Relaxed point defects in Au3Sc2YO6 (P63/mcm)

Each is one defect in a periodic cell, named by the atoms that it adds and removes. Nearby atoms may have rearranged, and its site needn't be the most stable one. Unless it was free, the lattice is the bulk crystal's, which may come from another functional.

Sc in place of one O atom (Au18O35Sc13Y6, charge -2, atomic moments summing to 0.7 μB), loosely relaxed in r2SCAN:
72
Lattice="8.6804 5.0116 0 0 10.0233 0 0 0 12.1306" pbc="T T T"
Sc 5.758 6.752 0.152
Y 0.047 10.02 0.204
Sc 5.76 13.276 0.164
Y 2.87 5.007 0.336
O 4.631 8.655 0.361
O 4.635 11.382 0.368
O 2.32 10.017 0.484
O 7.65 10.019 0.642
O 1.89 3.071 0.908
O 1.891 6.946 0.906
O 7.701 6.836 1.044
O 7.71 13.206 1.046
O 4.97 4.998 1.103
Sc 3.954 10.018 1.684
Au 6.434 9.986 2.912
Au 2.013 3.06 2.955
Au 2.01 6.98 2.95
Au 5.092 7.655 2.966
Au 5.148 12.335 2.979
Au 4.942 5.013 3.101
Au 7.768 6.818 3.075
Au 1.309 10.02 3.064
Au 7.783 13.243 3.072
O 1.974 3.198 4.99
O 1.974 6.839 4.984
O 7.956 10.03 5.018
O 5.076 5.011 5.114
O 7.7 6.774 5.102
O 7.703 13.29 5.097
O 2.165 10.032 5.198
O 4.813 8.19 5.292
O 4.812 11.868 5.298
Y 2.96 5.02 5.869
Y 5.848 10.031 5.893
Sc 0.079 3.402 5.975
Sc 0.079 6.642 5.969
Y 0.097 10.033 6.043
Sc 5.839 6.717 6.226
Sc 3.014 8.411 6.19
Sc 3.013 11.656 6.199
Sc 5.842 13.346 6.234
O 1.049 1.803 7.044
O 1.016 5.023 7.038
O 1.048 8.24 7.041
O 6.926 8.328 7.043
O 6.93 11.735 7.046
O 3.908 3.405 7.143
O 3.903 6.635 7.139
O 3.897 10.028 7.14
O 6.772 5.02 7.203
Au 0.947 1.723 9.038
Au 6.899 8.147 9.025
Au 0.938 8.307 9.036
Au 6.911 11.905 9.031
Au 1.031 5.011 9.087
Au 3.918 6.573 9.146
Au 3.925 3.451 9.154
Au 6.74 5.014 9.257
Au 3.598 10.006 9.418
O 0.824 1.722 11.044
O 6.873 8.027 11.025
O 0.818 8.292 11.042
O 6.876 12.007 11.031
O 1.032 5.007 11.14
O 3.921 3.483 11.177
O 3.919 6.523 11.171
O 6.665 5.008 11.306
Y 5.913 10.016 11.274
Sc 2.83 1.754 11.525
Sc 2.828 8.256 11.528
Sc 8.653 8.375 12.104
Sc 8.656 11.662 12.112

Sc in place of one O atom (Au18O35Sc13Y6, charge -4, atomic moments summing to 0.7 μB), loosely relaxed in r2SCAN:
72
Lattice="8.6804 5.0116 0 0 10.0233 0 0 0 12.1306" pbc="T T T"
Sc 5.747 6.747 0.165
Sc 5.75 13.264 0.181
O 4.633 8.645 0.309
Y 0.075 10.019 0.279
O 4.626 11.37 0.316
Y 2.881 5.005 0.386
O 2.352 10.011 0.36
O 7.657 10.014 0.617
O 1.887 3.062 0.872
O 1.876 6.948 0.88
O 7.69 13.189 1.047
O 4.992 4.983 1.053
O 7.683 6.858 1.053
Sc 3.905 10.008 1.681
Au 2.021 7.032 2.949
Au 4.928 7.628 2.922
Au 6.406 9.916 2.89
Au 5.072 12.288 2.942
Au 2.049 2.987 2.957
Au 1.296 10.037 2.987
Au 4.907 4.965 3.124
Au 7.714 6.88 3.094
Au 7.735 13.233 3.088
O 1.973 3.197 5.023
O 1.965 6.865 5.01
O 7.69 6.811 5.126
O 8 10.039 5.05
O 7.684 13.283 5.123
O 5.114 5.019 5.191
O 4.815 8.18 5.308
O 2.184 10.044 5.281
O 4.821 11.893 5.323
Y 2.978 5.032 5.814
Y 5.863 10.037 5.817
Sc 0.098 3.415 5.999
Sc 0.092 6.653 5.986
Y 0.109 10.045 5.963
Sc 5.844 6.724 6.249
Sc 3.022 8.433 6.21
Sc 3.025 11.653 6.224
Sc 5.847 13.358 6.263
O 6.925 8.365 7.048
O 1.04 1.795 7.058
O 1.057 5.037 7.054
O 3.895 6.633 7.15
O 1.038 8.267 7.051
O 3.969 10.038 7.138
O 6.933 11.716 7.052
O 3.898 3.429 7.155
O 6.823 5.032 7.224
Au 0.929 1.699 9.047
Au 6.901 8.166 9.024
Au 0.92 8.33 9.043
Au 6.911 11.89 9.031
Au 1.06 5.018 9.099
Au 3.925 3.468 9.159
Au 3.915 6.559 9.151
Au 6.784 5.02 9.272
Au 3.631 9.982 9.385
O 0.802 1.705 11.048
O 6.882 8.019 11.018
O 0.799 8.298 11.044
O 6.879 12.004 11.025
O 1.049 5.005 11.143
O 3.918 3.496 11.173
O 3.911 6.497 11.168
O 6.705 5.009 11.311
Y 5.916 10.009 11.281
Sc 2.829 1.755 11.494
Sc 2.828 8.248 11.496
Sc 8.659 8.366 12.107
Sc 8.658 11.667 12.116

Sc in place of one Au atom (Au17O36Sc13Y6, charge +1, atomic moments summing to 0.7 μB), loosely relaxed in r2SCAN:
72
Lattice="8.6804 5.0116 0 0 10.0233 0 0 0 12.1306" pbc="T T T"
Sc 0.012 3.342 0.09
Sc 0.005 6.679 0.101
Sc 5.786 6.677 0.093
Sc 2.901 8.349 0.082
Sc 2.908 11.691 0.072
Sc 5.795 13.355 0.115
O 1.927 3.312 0.999
O 4.841 5.01 1.005
O 1.93 6.705 1.003
O 7.733 6.668 1.005
O 4.817 8.34 1.005
O 7.738 10.017 0.999
O 4.819 11.692 0.995
O 7.733 13.369 0.988
O 1.925 10.016 1.062
Au 1.964 3.233 3.033
Au 4.811 5.004 3.033
Au 7.74 6.658 3.033
Au 1.929 6.751 3.032
Au 4.79 8.386 3.032
Au 7.713 10.037 3.033
Sc 1.597 10.217 3.032
Au 4.776 11.669 3.033
Au 7.813 13.419 3.033
O 1.925 10.017 5.001
O 1.929 3.313 5.068
O 4.841 5.01 5.061
O 1.931 6.704 5.06
O 7.734 6.668 5.06
O 4.817 8.34 5.058
O 7.738 10.017 5.065
O 4.82 11.692 5.071
O 7.734 13.369 5.078
Sc 5.796 13.356 5.95
Sc 0.012 3.343 5.975
Sc 0.005 6.68 5.964
Sc 5.786 6.678 5.971
Sc 2.9 8.349 5.981
Sc 2.908 11.691 5.992
Y 2.9 5.01 6.303
Y 5.8 10.02 6.315
Y 0.001 10.012 6.398
O 1.068 1.826 7.068
O 3.953 3.185 7.061
O 0.797 5.008 7.062
O 6.562 5.007 7.066
O 3.954 6.839 7.061
O 1.071 8.185 7.069
O 6.849 8.182 7.059
O 3.682 10.014 7.06
O 6.85 11.853 7.061
Au 1.069 1.824 9.098
Au 3.93 3.21 9.098
Au 0.82 4.999 9.098
Au 6.574 4.995 9.097
Au 3.953 6.823 9.098
Au 1.052 8.195 9.097
Au 6.83 8.208 9.098
Au 3.71 10.004 9.097
Au 6.839 11.837 9.098
O 1.068 1.824 11.127
O 3.953 3.184 11.134
O 0.797 5.006 11.134
O 6.561 5.005 11.129
O 3.954 6.836 11.135
O 1.07 8.185 11.126
O 6.849 8.181 11.137
O 3.682 10.014 11.135
O 6.85 11.854 11.135
Y 8.679 15.024 11.798
Y 2.9 5.008 11.894
Y 5.8 10.021 11.882

Au in place of one O atom (Au19O35Sc12Y6, charge +1), loosely relaxed in r2SCAN:
72
Lattice="8.6804 5.0116 0 0 10.0233 0 0 0 12.1306" pbc="T T T"
Y 5.871 10.037 0.205
Y 3 5.03 0.295
Y 0.043 10.034 0.276
O 4.858 8.146 0.938
O 4.884 11.948 0.913
O 1.948 3.203 0.961
O 5.131 5.029 0.959
O 1.95 6.853 0.978
O 7.699 6.886 1
O 7.968 10.031 0.987
O 7.642 13.171 0.996
Au 3.045 10.174 2.056
Au 1.886 3.207 2.997
Au 5.004 5.043 2.987
Au 1.899 6.818 3.016
Au 7.664 6.877 3.049
Au 4.815 8.154 2.987
Au 7.869 10.017 3.016
Au 4.897 11.921 2.958
Au 7.476 13.106 3.039
Au 0.785 9.749 3.104
O 1.816 3.198 5.023
O 4.928 5.006 5.015
O 1.813 6.806 5.041
O 4.716 8.227 5.015
O 7.828 10.011 5.044
O 4.735 11.803 4.987
O 7.643 6.762 5.083
O 7.603 13.246 5.07
O 1.959 10.003 5.185
Y 2.855 5.003 5.905
Y 5.754 10.012 5.937
Sc 5.734 3.33 6.092
Sc 5.741 6.678 6.073
Sc 8.654 8.346 6.111
Sc 2.838 8.374 6.097
Sc 2.835 11.652 6.06
Sc 8.649 11.674 6.117
Y 8.648 5.004 6.174
O 3.843 3.274 7.015
O 3.854 6.723 7.028
O 6.745 8.292 7.041
O 6.738 11.737 7.042
O 0.984 1.775 7.12
O 0.885 5.003 7.061
O 6.58 5.006 7.084
O 0.967 8.225 7.131
O 3.806 10.023 7.082
Au 3.886 3.363 9.036
Au 3.89 6.671 9.049
Au 1.024 1.677 9.148
Au 0.988 5.015 9.099
Au 6.773 5.019 9.097
Au 6.789 8.356 9.071
Au 3.838 10.027 9.125
Au 6.786 11.686 9.069
Au 1.014 8.343 9.161
O 3.959 3.42 11.068
O 1.055 5.031 11.139
O 6.901 5.033 11.124
O 3.966 6.646 11.083
O 6.855 8.372 11.103
O 6.862 11.693 11.094
O 1.071 1.631 11.193
O 1.072 8.41 11.208
O 3.835 10.037 11.19
Sc 3.028 1.82 11.888
Sc 3.037 8.242 11.91
Sc 5.906 13.392 11.925
Sc 0.09 3.363 12.013
Sc 0.088 6.684 12.031
Sc 5.911 6.694 11.984

Au in place of one O atom (Au19O35Sc12Y6, charge -1), relaxed in r2SCAN:
72
Lattice="8.6804 5.0116 0 0 10.0233 0 0 0 12.1306" pbc="T T T"
Y 3.02 5.014 0.316
Y 5.838 10.027 0.302
Y 0.095 10.025 0.394
O 1.95 3.182 0.949
O 4.893 8.069 0.92
O 4.886 11.983 0.914
O 7.673 13.137 0.943
O 5.16 5.016 0.956
O 1.95 6.84 0.963
O 7.688 6.909 0.957
O 7.982 10.029 0.976
Au 2.92 10.056 1.797
Au 1.831 3.132 2.993
Au 5.027 5.026 2.987
Au 1.852 6.873 3.004
Au 7.568 6.941 3.04
Au 4.773 8.143 2.964
Au 7.897 10.035 3.012
Au 4.771 11.918 2.966
Au 7.483 13.072 3.032
Au 0.774 9.934 3.189
O 1.746 3.166 5.036
O 4.926 5.013 5.021
O 1.749 6.854 5.041
O 4.638 8.194 5.003
O 7.841 10.024 5.049
O 4.638 11.854 5.006
O 7.526 6.862 5.117
O 7.508 13.174 5.12
O 2.011 10.018 5.275
Y 5.71 10.024 5.736
Y 2.804 5.011 5.756
Y 8.586 5.011 5.948
Sc 2.794 1.636 6.143
Sc 5.693 3.328 6.148
Sc 5.694 6.697 6.136
Sc 2.799 8.388 6.154
Sc 8.596 8.357 6.164
Sc 8.592 11.691 6.166
O 3.774 3.349 7.019
O 3.779 6.675 7.023
O 6.653 8.376 7.04
O 6.648 11.666 7.044
O 0.886 1.742 7.118
O 0.895 5.014 7.055
O 6.591 5.016 7.08
O 0.884 8.28 7.122
O 3.871 10.026 7.05
Au 3.861 3.404 9.038
Au 3.857 6.622 9.042
Au 0.967 1.646 9.144
Au 0.997 5.018 9.09
Au 6.799 5.018 9.097
Au 0.973 8.364 9.149
Au 6.742 8.41 9.067
Au 3.928 10.024 9.069
Au 6.731 11.626 9.068
O 3.976 3.433 11.061
O 1.077 5.016 11.126
O 6.948 5.013 11.122
O 3.978 6.599 11.068
O 6.85 8.403 11.092
O 3.933 10.025 11.099
O 6.841 11.643 11.09
O 1.069 1.613 11.179
O 1.081 8.408 11.186
Sc 3.046 1.769 11.833
Sc 5.943 6.676 11.933
Sc 3.052 8.264 11.859
Sc 5.94 13.376 11.924
Sc 0.091 3.349 12.006
Sc 0.089 6.681 12.002

Au in place of one O atom (Au19O35Sc12Y6, charge -3), relaxed in r2SCAN:
72
Lattice="8.6804 5.0116 0 0 10.0233 0 0 0 12.1306" pbc="T T T"
Y 5.846 10.017 0.298
Y 3.041 5.002 0.372
Y 0.11 10.02 0.381
O 4.857 8.054 0.7
O 4.864 11.988 0.742
O 1.964 3.164 0.986
O 5.188 5.006 0.962
O 1.972 6.84 0.976
O 7.676 6.888 0.976
O 8.054 10.027 0.956
O 7.68 13.138 0.96
Au 3.087 9.959 1.883
Au 1.822 3.134 3.017
Au 5.038 5.023 2.99
Au 1.861 6.894 3.014
Au 5.44 8.714 2.985
Au 8.001 10.063 3.03
Au 5.266 11.363 3.006
Au 7.518 13.122 3.036
Au 7.512 6.888 3.055
Au 0.834 10.03 3.148
O 1.728 3.155 5.049
O 4.929 5.022 5.019
O 1.739 6.883 5.046
O 7.5 6.871 5.123
O 7.898 10.037 5.103
O 7.5 13.18 5.113
O 4.593 8.155 5.207
O 4.599 11.917 5.171
O 2.011 10.029 5.278
Y 2.795 5.019 5.703
Y 5.681 10.028 5.708
Y 8.578 5.019 5.913
Sc 2.813 1.65 6.169
Sc 5.659 3.318 6.169
Sc 5.649 6.727 6.167
Sc 2.823 8.393 6.18
Sc 8.589 8.372 6.186
Sc 8.59 11.694 6.184
O 3.725 3.426 7.048
O 0.861 1.739 7.136
O 0.919 5.022 7.074
O 6.601 5.019 7.087
O 3.713 6.599 7.054
O 0.856 8.302 7.132
O 6.676 8.387 7.059
O 3.84 10.044 7.092
O 6.668 11.678 7.057
Au 3.82 3.449 9.051
Au 1.031 5.011 9.105
Au 6.819 5.012 9.093
Au 3.802 6.543 9.051
Au 6.791 8.413 9.071
Au 3.897 10.041 9.094
Au 6.77 11.632 9.07
Au 0.953 1.644 9.161
Au 0.955 8.371 9.155
O 3.935 3.477 11.058
O 1.119 5.001 11.139
O 6.972 5.002 11.109
O 3.939 6.503 11.053
O 6.931 8.382 11.081
O 3.883 10.028 11.109
O 6.915 11.649 11.08
O 1.072 1.61 11.199
O 1.074 8.397 11.189
Sc 3.09 8.227 11.84
Sc 5.933 6.681 11.906
Sc 3.085 11.797 11.886
Sc 5.933 13.354 11.904
Sc 0.112 3.35 12.035
Sc 0.114 6.665 12.02

Au in place of one O atom (Au19O35Sc12Y6, charge -2, atomic moments summing to 0.8 μB), loosely relaxed in r2SCAN:
72
Lattice="8.6804 5.0116 0 0 10.0233 0 0 0 12.1306" pbc="T T T"
Y 0.042 0.029 0.323
Y 5.832 10.095 0.292
Y 3.004 5.043 0.358
O 4.793 12.004 0.605
O 1.931 3.204 0.933
O 4.857 8.119 0.925
O 7.614 13.167 0.931
O 5.15 5.039 0.953
O 1.933 6.872 0.994
O 7.679 6.917 0.971
O 8.017 10.029 0.953
Au 3.026 10.3 1.952
Au 1.836 3.163 2.977
Au 5.033 5.041 2.984
Au 1.849 6.875 3.032
Au 7.616 6.886 3.039
Au 4.785 8.161 3.002
Au 7.984 9.991 3.023
Au 5.367 11.105 2.996
Au 7.398 13.047 3.017
Au 0.776 9.714 3.083
O 1.748 3.151 5.016
O 4.939 5.01 5.015
O 7.547 6.837 5.096
O 1.744 6.859 5.06
O 4.638 8.16 5.058
O 7.886 10.001 5.088
O 7.504 13.163 5.106
O 1.999 10.006 5.232
O 4.61 11.873 5.215
Y 2.809 5.005 5.713
Y 5.704 10.035 5.739
Y 8.589 4.997 5.919
Sc 2.825 1.632 6.14
Sc 5.692 6.687 6.147
Sc 5.658 3.295 6.15
Sc 8.61 8.35 6.171
Sc 2.801 8.383 6.16
Sc 8.597 11.674 6.178
O 3.72 3.423 7.028
O 3.773 6.655 7.035
O 6.674 8.351 7.043
O 0.875 1.718 7.11
O 0.924 5.006 7.061
O 6.609 5.019 7.073
O 0.882 8.287 7.13
O 3.833 9.979 7.086
O 6.686 11.664 7.055
Au 3.798 3.516 9.019
Au 0.93 1.646 9.13
Au 1.017 5.037 9.094
Au 6.796 5.059 9.08
Au 3.828 6.649 9.058
Au 6.744 8.403 9.069
Au 3.862 9.978 9.101
Au 6.774 11.63 9.064
Au 0.973 8.381 9.16
O 3.888 3.591 11.014
O 1.083 5.051 11.128
O 6.909 5.077 11.1
O 3.932 6.665 11.093
O 6.836 8.408 11.094
O 3.835 10.004 11.132
O 6.905 11.675 11.068
O 1.015 1.636 11.162
O 1.074 8.43 11.206
Sc 3.05 1.85 11.753
Sc 5.887 13.387 11.868
Sc 0.078 3.384 11.989
Sc 0.081 6.697 12.027
Sc 5.903 6.719 11.955
Sc 3.034 8.286 11.957

Au in place of one O atom (Au19O35Sc12Y6, charge -4, atomic moments summing to 0.8 μB), loosely relaxed in r2SCAN:
72
Lattice="8.6804 5.0116 0 0 10.0233 0 0 0 12.1306" pbc="T T T"
Y 5.861 10.021 0.321
Y 3.054 5.005 0.383
Y 0.114 10.018 0.368
O 4.87 8.061 0.661
O 4.87 11.98 0.661
O 5.207 5 0.945
O 7.692 6.879 0.939
O 7.704 13.158 0.866
O 1.972 3.167 0.99
O 1.976 6.844 0.984
O 8.08 10.026 0.952
Au 3.122 9.99 1.949
Au 1.824 3.13 3.024
Au 5.059 5.003 2.979
Au 1.852 6.903 3.023
Au 5.465 8.704 2.993
Au 8.037 10.059 3.034
Au 5.392 11.387 2.997
Au 7.502 13.13 3.029
Au 7.524 6.866 3.056
Au 0.857 9.991 3.117
O 4.914 5.018 5.011
O 1.713 3.149 5.056
O 1.72 6.888 5.056
O 7.897 10.036 5.112
O 7.5 6.858 5.157
O 4.561 8.156 5.234
O 4.555 11.909 5.223
O 7.511 13.201 5.2
O 2.002 10.031 5.284
Y 2.779 5.02 5.694
Y 5.66 10.031 5.675
Y 8.566 5.017 5.916
Sc 2.801 1.65 6.197
Sc 5.647 3.309 6.161
Sc 5.636 6.731 6.16
Sc 2.807 8.393 6.195
Sc 8.572 8.371 6.19
Sc 8.568 11.701 6.199
O 0.844 1.743 7.149
O 3.7 3.448 7.055
O 0.911 5.018 7.08
O 6.566 5.027 7.086
O 3.693 6.586 7.058
O 6.652 8.399 7.056
O 3.824 10.036 7.109
O 6.636 11.648 7.058
O 0.855 8.301 7.151
Au 3.801 3.458 9.051
Au 1.027 5.008 9.108
Au 6.794 5.021 9.078
Au 3.791 6.548 9.054
Au 6.783 8.416 9.065
Au 3.884 10.033 9.106
Au 6.756 11.608 9.063
Au 0.953 1.651 9.166
Au 0.973 8.368 9.163
O 3.915 3.5 11.05
O 1.137 4.999 11.138
O 6.973 5.015 11.082
O 3.927 6.501 11.053
O 6.946 8.393 11.072
O 3.869 10.021 11.117
O 6.93 11.618 11.062
O 1.083 1.612 11.195
O 1.104 8.403 11.186
Sc 5.948 6.686 11.895
Sc 3.101 8.23 11.867
Sc 3.094 11.801 11.885
Sc 5.95 13.348 11.869
Sc 0.123 3.349 12.031
Sc 0.124 6.672 12.008

Au in place of one Y atom (Au19O36Sc12Y5, charge -2), loosely relaxed in r2SCAN:
72
Lattice="8.6804 5.0116 0 0 10.0233 0 0 0 12.1306" pbc="T T T"
Au 0.004 10.023 0.107
Y 5.788 10.019 0.07
O 1.888 3.264 1.018
O 4.907 5.011 1.017
O 1.891 6.75 1.018
O 4.764 8.245 0.991
O 7.837 10.025 0.992
O 4.768 11.797 0.991
O 7.541 6.983 1.09
O 2.278 10.021 1.091
O 7.558 13.086 1.083
Au 1.898 3.29 3.039
Au 4.87 5.021 3.036
Au 1.912 6.724 3.04
Au 4.773 8.274 3.011
Au 7.8 10.032 3.014
Au 4.786 11.771 3.013
Au 7.641 6.821 3.071
Au 2.087 10.031 3.072
Au 7.636 13.227 3.068
O 1.892 3.272 5.076
O 4.897 5.011 5.075
O 1.892 6.747 5.078
O 7.675 6.757 5.098
O 4.766 8.254 5.052
O 2.018 10.024 5.099
O 7.828 10.024 5.055
O 4.768 11.788 5.055
O 7.671 13.283 5.096
Y 5.788 10.021 6.013
Sc 2.894 1.671 6.059
Sc 0.002 3.341 6.056
Y 2.894 5.011 6.116
Sc -0.001 6.681 6.062
Sc 5.786 6.682 6.053
Sc 2.895 8.351 6.058
Y 0.001 10.022 6.089
Sc 5.787 13.363 6.055
O 1.019 1.764 7.034
O 6.646 5.01 7.028
O 1.016 8.261 7.031
O 6.791 8.282 7.04
O 3.781 10.021 7.042
O 6.79 11.763 7.043
O 3.915 3.241 7.064
O 0.851 5.009 7.065
O 3.917 6.782 7.064
Au 1.044 1.805 9.062
Au 3.895 3.272 9.106
Au 0.885 5.007 9.107
Au 6.602 5.006 9.056
Au 3.908 6.764 9.106
Au 1.036 8.222 9.059
Au 6.772 8.317 9.079
Au 3.815 10.021 9.081
Au 6.783 11.745 9.081
O 1.113 1.921 11.049
O 6.439 5.008 11.038
O 1.128 8.072 11.04
O 3.912 3.242 11.129
O 0.855 5.006 11.13
O 3.916 6.777 11.127
O 6.791 8.288 11.1
O 3.787 10.02 11.101
O 6.792 11.759 11.101
Sc 0.003 3.293 12.125
Y 2.897 5.01 12.074
Sc 0.001 6.727 12.119
Sc 5.83 6.657 12.115
Sc 2.855 8.374 12.122
Sc 2.856 11.668 12.121
Sc 5.829 13.386 12.12

Au in place of one Y atom (Au19O36Sc12Y5, charge -1, atomic moments summing to 1 μB), relaxed in r2SCAN:
72
Lattice="8.6804 5.0116 0 0 10.0233 0 0 0 12.1306" pbc="T T T"
Sc 8.659 8.314 0.043
Sc 2.876 8.365 0
Au 0.002 10.022 -0.001
Y 5.789 10.023 0.031
Sc 2.877 11.652 0.046
O 1.875 3.243 1.008
O 4.915 5 1.008
O 1.875 6.755 1.007
O 4.775 8.259 0.989
O 7.83 10.058 0.99
O 4.803 11.809 0.991
O 7.723 13.375 0.951
O 7.547 6.937 1.097
O 2.263 10.005 1.107
Au 1.885 3.268 3.047
Au 4.867 5.012 3.031
Au 1.905 6.72 3.032
Au 4.782 8.285 3.015
Au 7.794 10.05 3.017
Au 4.806 11.776 3.018
Au 7.719 13.37 2.984
Au 7.644 6.811 3.084
Au 2.085 10.029 3.091
O 7.678 13.292 5.024
O 1.885 3.261 5.089
O 4.878 5.015 5.065
O 1.908 6.731 5.066
O 7.687 6.757 5.108
O 4.776 8.269 5.054
O 2.012 10.033 5.114
O 7.814 10.011 5.055
O 4.766 11.769 5.056
Sc 0.001 6.68 6.008
Sc 5.784 6.682 6.042
Sc 2.898 8.348 6.045
Sc 5.788 13.361 6.005
Sc 2.893 1.67 6.083
Sc 0.002 3.339 6.08
Y 2.892 5.007 6.149
Y 0.001 10.02 6.113
Y 5.79 10.023 6.065
O 6.635 4.997 7.01
O 1.013 8.243 7.017
O 6.812 11.796 7.034
O 1.02 1.766 7.102
O 3.931 3.234 7.068
O 0.838 5.019 7.069
O 3.922 6.788 7.069
O 6.791 8.269 7.058
O 3.772 10.015 7.059
Au 6.589 5.01 9.033
Au 1.042 8.223 9.041
Au 0.973 1.688 9.139
Au 3.883 3.26 9.106
Au 0.878 4.993 9.106
Au 3.908 6.767 9.109
Au 6.782 8.31 9.093
Au 3.804 10.028 9.093
Au 6.805 11.784 9.077
O 6.425 5.026 11.017
O 1.135 8.096 11.028
O 3.878 3.227 11.133
O 0.859 4.973 11.134
O 3.906 6.767 11.135
O 6.806 8.28 11.118
O 3.773 10.031 11.117
O 6.807 11.784 11.117
O 0.96 1.656 11.172
Sc 5.807 3.38 12.076
Y 2.895 5.008 12.108
Sc 0.025 6.718 12.079
Sc 5.808 6.666 12.122

Au in place of one Y atom (Au19O36Sc12Y5, charge -3, atomic moments summing to 0.8 μB), relaxed in r2SCAN:
72
Lattice="8.6804 5.0116 0 0 10.0233 0 0 0 12.1306" pbc="T T T"
Y 2.894 5.015 0.01
Y 5.785 10.021 0.184
O 1.873 3.247 0.987
O 4.931 5.012 0.987
O 1.873 6.776 0.987
O 4.733 8.197 0.96
O 7.892 10.024 0.96
O 4.734 11.846 0.964
O 7.429 7.187 1.067
O 2.512 10.027 1.068
O 7.422 12.859 1.064
Au 8.675 14.998 1.66
Au 1.91 3.308 3.006
Au 4.857 5.016 3.007
Au 1.919 6.708 3.006
Au 4.779 8.275 2.986
Au 7.799 10.022 2.991
Au 4.782 11.763 2.995
Au 7.561 7.002 3.077
Au 2.297 10.052 3.08
Au 7.508 13.019 3.084
O 1.931 6.683 5.049
O 4.812 8.329 5.042
O 7.746 10.023 5.048
O 1.932 3.339 5.05
O 4.829 5.01 5.051
O 7.717 6.696 5.097
O 1.95 10.029 5.1
O 4.812 11.717 5.052
O 7.705 13.343 5.102
Sc 0.005 3.339 5.945
Sc 0.002 6.684 5.95
Sc 5.793 6.682 5.939
Sc 2.895 8.356 5.941
Sc 2.894 1.671 5.951
Sc 5.791 13.365 5.955
Y 5.79 10.022 6.241
Y 2.898 5.015 6.289
Y 0.003 10.023 6.292
O 1.056 1.826 7.018
O 3.946 3.192 7.033
O 0.793 5.011 7.031
O 6.578 5.014 7.017
O 3.952 6.839 7.027
O 1.056 8.199 7.016
O 6.833 8.214 7.011
O 3.705 10.02 7.013
O 6.833 11.828 7.016
Au 6.769 8.316 9.041
Au 3.816 10.017 9.042
Au 6.776 11.732 9.042
Au 1.034 1.784 9.058
Au 3.898 3.263 9.071
Au 0.876 5.005 9.069
Au 6.626 5.004 9.058
Au 3.914 6.77 9.066
Au 1.022 8.242 9.058
O 1.071 1.853 11.045
O 6.537 5.009 11.044
O 1.069 8.168 11.045
O 6.752 8.349 11.047
O 3.853 10.023 11.047
O 6.752 11.697 11.046
O 3.892 3.278 11.089
O 0.893 5.011 11.087
O 3.898 6.75 11.084
Sc 5.846 6.655 12.046
Sc 8.677 8.291 12.044
Sc 2.841 8.39 12.044
Sc 2.842 11.66 12.044
Sc 8.673 11.754 12.039
Sc 5.84 13.388 12.039

Au in place of one Sc atom (Au19O36Sc11Y6, charge -2), loosely relaxed in r2SCAN:
72
Lattice="8.6804 5.0116 0 0 10.0233 0 0 0 12.1306" pbc="T T T"
Sc 0.008 6.769 -0.001
Sc 2.889 8.337 0.038
Sc 5.787 13.353 0.072
O 4.779 4.952 0.967
O 1.898 6.726 1.005
O 4.787 8.293 0.992
O 1.99 10.008 0.996
O 4.883 11.663 0.952
O 7.697 13.412 0.968
O 2.319 3.178 1.112
O 7.411 6.435 1.09
O 7.626 10.393 1.097
Au 0.053 3.379 1.381
Au 4.785 4.991 3.002
Au 1.928 6.699 3.029
Au 4.793 8.351 3.016
Au 1.946 10.011 3.021
Au 4.847 11.647 2.987
Au 7.723 13.406 2.999
Au 2.24 3.292 3.112
Au 7.529 6.487 3.082
Au 7.619 10.284 3.102
O 4.822 11.683 5.044
O 7.736 13.388 5.049
O 1.952 3.376 5.112
O 4.804 5.029 5.051
O 1.941 6.686 5.069
O 7.719 6.673 5.09
O 4.821 8.377 5.059
O 1.92 10.027 5.063
O 7.699 10.045 5.107
Sc 2.892 1.68 5.931
Sc 0.001 3.353 5.944
Sc 5.788 3.351 5.883
Sc 0.005 6.694 5.935
Sc 5.785 6.696 5.924
Sc 2.895 8.363 5.931
Y 2.901 5.03 6.377
Y 8.678 5.022 6.361
Y 5.783 10.04 6.362
O 1.052 1.856 7.015
O 3.974 3.179 7.016
O 0.772 5.013 7.021
O 6.545 5.011 7.014
O 3.965 6.874 7.043
O 1.063 8.195 7.044
O 6.855 8.2 7.005
O 3.656 10.034 7.039
O 6.844 11.893 7.014
Au 1.116 1.78 9.045
Au 6.593 4.983 9.047
Au 6.727 8.184 9.031
Au 6.828 11.854 9.048
Au 3.953 3.213 9.05
Au 0.829 5.1 9.05
Au 3.885 6.785 9.08
Au 1.032 8.293 9.083
Au 3.753 9.984 9.076
O 1.278 1.651 11.018
O 0.816 5.278 11.025
O 6.565 8.069 11.004
O 3.966 3.202 11.065
O 6.582 4.966 11.06
O 3.804 6.733 11.108
O 1.038 8.35 11.11
O 3.814 9.932 11.1
O 6.815 11.851 11.062
Y 2.747 4.908 11.941
Y 8.665 5.175 11.934
Y 5.933 9.935 11.905
Sc 5.695 6.63 12.127
Sc 2.977 11.615 12.115
